Relaxed surfaces of CsGe2Ir12Sc4Zn2 (I4/mmm)

Miller indices refer to the conventional cell with roughly a = 4.1 Å, c = 43.3 Å. A slab's termination, or an adsorbate's site, needn't be the most stable one. Unless it was free, the lattice is the bulk crystal's, which may come from another functional.

A (001) slab (2 Cs, 4 Ge, 24 Ir, 8 Sc and 4 Zn atoms), relaxed in r2SCAN:
42
Lattice="5.6768 0 0 0 5.6768 0 0 0 38.9748" pbc="T T F"
Cs 0 0 8.496
Ge 2.838 0 10.599
Ge 0 2.838 10.599
Ir 1.423 1.423 12.032
Ir 4.253 1.423 12.032
Ir 1.423 4.254 12.032
Ir 4.253 4.254 12.032
Ir 0 0 13.917
Ir 2.838 2.838 13.931
Sc 2.838 0 13.96
Sc 0 2.838 13.96
Ir 1.417 1.417 15.803
Ir 4.259 1.417 15.803
Ir 1.417 4.259 15.803
Ir 4.259 4.259 15.803
Zn 0 0 17.682
Sc 2.838 0 17.657
Sc 0 2.838 17.657
Zn 2.838 2.838 17.675
Ir 1.42 1.419 19.487
Ir 4.257 1.419 19.487
Ir 1.42 4.258 19.487
Ir 4.257 4.258 19.487
Sc 0 0 21.318
Zn 2.838 0 21.3
Zn 0 2.838 21.293
Sc 2.838 2.838 21.318
Ir 1.417 1.421 23.172
Ir 4.259 1.421 23.172
Ir 1.417 4.256 23.172
Ir 4.259 4.256 23.172
Sc 0 0 25.015
Ir 2.838 0 25.044
Sc 2.838 2.838 25.015
Ir 0 2.838 25.058
Ir 1.423 1.415 26.943
Ir 4.253 1.415 26.943
Ir 1.423 4.262 26.943
Ir 4.253 4.262 26.943
Ge 0 0 28.375
Ge 2.838 2.838 28.376
Cs 0 2.838 30.479
